Relaxed surfaces of HfNb3C4 (Pm-3m)

Miller indices refer to the conventional cell with roughly a = 4.5 Å. A slab's termination, or an adsorbate's site, needn't be the most stable one. Unless it was free, the lattice is the bulk crystal's, which may come from another functional.

A (100) slab with C2HfNb beyond the crystal's formula (C10Hf3Nb7), relaxed in LDA:
20
Lattice="4.4596 0 0 0 4.4596 0 0 0 23.9193" pbc="T T F"
Hf 0 0 7.531
C 2.23 0 7.483
C 0 2.23 7.483
Nb 2.23 2.23 7.654
C 0 0 9.694
C 2.23 2.23 9.722
Nb 2.23 0 9.754
Nb 0 2.23 9.754
Hf 0 0 11.96
C 2.23 0 11.96
C 0 2.23 11.96
Nb 2.23 2.23 11.96
C 0 0 14.225
Nb 2.23 0 14.165
Nb 0 2.23 14.165
C 2.23 2.23 14.197
Nb 2.23 2.23 16.265
Hf 0 0 16.388
C 2.23 0 16.437
C 0 2.23 16.437

A (100) slab with C2Nb2 beyond the crystal's formula (C10Hf2Nb8), relaxed in LDA:
20
Lattice="4.4596 0 0 0 4.4596 0 0 0 23.9193" pbc="T T F"
C 0 0 7.474
C 2.23 2.23 7.462
Nb 2.23 0 7.634
Nb 0 2.23 7.634
C 2.23 0 9.711
C 0 2.23 9.711
Nb 2.23 2.23 9.733
Hf 0 0 9.766
C 0 0 11.96
Nb 2.23 0 11.96
Nb 0 2.23 11.96
C 2.23 2.23 11.96
Hf 0 0 14.154
C 2.23 0 14.209
C 0 2.23 14.209
Nb 2.23 2.23 14.187
Nb 2.23 0 16.285
Nb 0 2.23 16.285
C 0 0 16.445
C 2.23 2.23 16.457

A (100) slab with C2Hf2Nb2 beyond the crystal's formula (C18Hf6Nb14), relaxed in LDA:
38
Lattice="6.3069 0 0 0 6.3069 0 0 0 23.9193" pbc="T T F"
C 1.572 1.581 7.495
C 4.735 1.581 7.495
C 1.572 4.726 7.495
C 4.735 4.726 7.495
Hf 0 0 7.554
Nb 3.153 0 7.649
Hf 3.153 3.153 7.554
Nb 0 3.153 7.694
C 0 0 9.708
C 3.153 0 9.749
C 3.153 3.153 9.708
Nb 1.604 1.55 9.761
Nb 4.703 1.55 9.761
Nb 1.604 4.757 9.761
Nb 4.703 4.757 9.761
Nb 3.153 0 11.88
Hf 0 0 11.96
C 1.577 1.577 11.96
C 4.73 1.577 11.96
Nb 0 3.153 12.039
Hf 3.153 3.153 11.96
C 1.577 4.73 11.96
C 4.73 4.73 11.96
C 0 0 14.211
Nb 1.55 1.604 14.159
Nb 4.757 1.604 14.159
C 0 3.153 14.17
C 3.153 3.153 14.211
Nb 1.55 4.703 14.159
Nb 4.757 4.703 14.159
Nb 3.153 0 16.225
Nb 0 3.153 16.27
Hf 0 0 16.365
C 1.581 1.572 16.424
C 4.726 1.572 16.424
Hf 3.153 3.153 16.365
C 1.581 4.735 16.424
C 4.726 4.735 16.424
